Relaxed point defects in CdBeSiSe4 (I-4)

Each is one defect in a periodic cell, named by the atoms that it adds and removes. Nearby atoms may have rearranged, and its site needn't be the most stable one. Unless it was free, the lattice is the bulk crystal's, which may come from another functional.

One Cd vacancy (Be9Cd8Se36Si9, net moment 2 μB), relaxed in r2SCAN+rVV10:
62
Lattice="-8.6564 -2.8855 -4.9215 11.5419 -5.771 0 8.6564 -8.6564 14.7646" pbc="T T T"
Se -4.436 -4.565 -3.618
Si -2.886 -5.787 -2.474
Si 2.882 -5.809 -2.5
Se 4.113 -9.954 -1.366
Se 7.41 -7.351 -1.354
Se 4.101 -4.23 -1.376
Se 1.653 -7.35 -1.339
Se -1.662 -4.223 -1.348
Be 2.887 -8.66 -0.009
Cd 0.012 -5.773 -0.008
Cd 5.76 -5.77 -0.016
Cd -5.775 -5.746 -0.027
Be -2.868 -2.873 -0.001
Be 2.858 -2.878 -0.043
Se 10.114 -7.362 1.119
Se 7.354 -9.885 1.335
Se -1.561 -7.428 1.336
Se 4.215 -7.441 1.332
Se 1.573 -4.111 1.323
Se 7.335 -4.131 1.332
Si -0.007 -2.842 2.392
Si 0.002 -8.655 2.464
Si 5.788 -8.656 2.456
Se 6.988 -12.858 3.617
Se 4.56 -10.208 3.603
Se 10.327 -10.182 3.558
Se 1.232 -7.089 3.583
Se 7.027 -7.089 3.573
Se 4.543 -4.456 3.587
Cd 2.875 -8.665 4.942
Cd 8.662 -8.665 4.931
Be 0.012 -5.755 4.905
Be 5.785 -5.767 4.916
Be 5.755 -11.539 4.954
Se 10.226 -12.766 6.247
Se 12.872 -10.305 6.246
Se 1.304 -10.307 6.278
Se 7.097 -10.322 6.275
Se 4.454 -6.991 6.254
Se 10.223 -6.997 6.262
Si 8.667 -11.549 7.396
Si 14.435 -11.528 7.383
Si 2.832 -11.546 7.453
Se 7.442 -13.123 8.505
Se 13.218 -13.086 8.528
Se 4.101 -9.971 8.531
Se 9.885 -9.979 8.519
Se 7.435 -7.333 8.515
Se 9.95 -15.891 8.705
Be 8.673 -14.455 9.836
Cd 5.786 -11.532 9.845
Be 14.414 -14.451 9.892
Cd 17.302 -11.559 9.857
Cd 11.546 -11.537 9.86
Be 8.658 -8.652 9.861
Se 12.92 -15.71 10.952
Se 9.963 -13.19 11.188
Se 15.763 -13.21 11.227
Se 7.345 -9.882 11.192
Se 13.067 -9.868 11.224
Si 17.348 -14.422 12.359
Se 10.233 -10.113 13.598
